Relaxed crystal structures

Ca2Si (Pbcm), relaxed in r2SCAN:
{"group": "Pbcm", "cell": {"a": 7.028, "b": 7.58, "c": 6.745}, "sites": [["Ca", "4c", 0.0487, 0.25, 0], ["Ca", "4d", 0.3853, 0.6007, 0.25], ["Si", "4d", 0.2244, 0.9672, 0.25]]}

Na2Si (Fd-3m), relaxed in r2SCAN:
{"group": "Fd-3m", "origin": 2, "cell": {"a": 13.832}, "sites": [["Na", "48f", 0.3156, 0.125, 0.125], ["Na", "16d", 0.5, 0.5, 0.5], ["Si", "32e", 0.3119, 0.3119, 0.3119]]}

Yb2Si (Fm-3m), relaxed in r2SCAN:
{"group": "Fm-3m", "cell": {"a": 6.949}, "sites": [["Yb", "8c", 0.25, 0.25, 0.25], ["Si", "4a", 0, 0, 0]]}

Ca2Si (Fm-3m), relaxed in HSEsol:
{"group": "Fm-3m", "cell": {"a": 7.118}, "sites": [["Ca", "8c", 0.25, 0.25, 0.25], ["Si", "4a", 0, 0, 0]]}

Sn2Si (C2221), relaxed in r2SCAN:
{"group": "C222_1", "cell": {"a": 6.029, "b": 11.002, "c": 5.783}, "sites": [["Sn", "8c", 0.3326, 0.1223, 0.0765], ["Si", "4b", 0, 0.2418, 0.25]]}

Na2Si (P3121), relaxed in r2SCAN:
{"group": "P3_121", "cell": {"a": 9.17, "c": 3.837}, "sites": [["Na", "6c", 0.7849, 0.1986, 0.1204], ["Si", "3a", 0.1219, 0, "1/3"]]}

Li2Si (P3121), no spin, relaxed in r2SCAN:
{"group": "P3_121", "cell": {"a": 5.943, "c": 4.478}, "sites": [["Li", "6c", 0.7164, 0.1629, 0.1337], ["Si", "3a", 0.2027, 0, "1/3"]]}

Mn2Si (F-43m), relaxed in r2SCAN:
{"group": "F-43m", "cell": {"a": 5.664}, "sites": [["Mn", "4c", 0.25, 0.25, 0.25], ["Mn", "4b", 0.5, 0.5, 0.5], ["Si", "4a", 0, 0, 0]]}
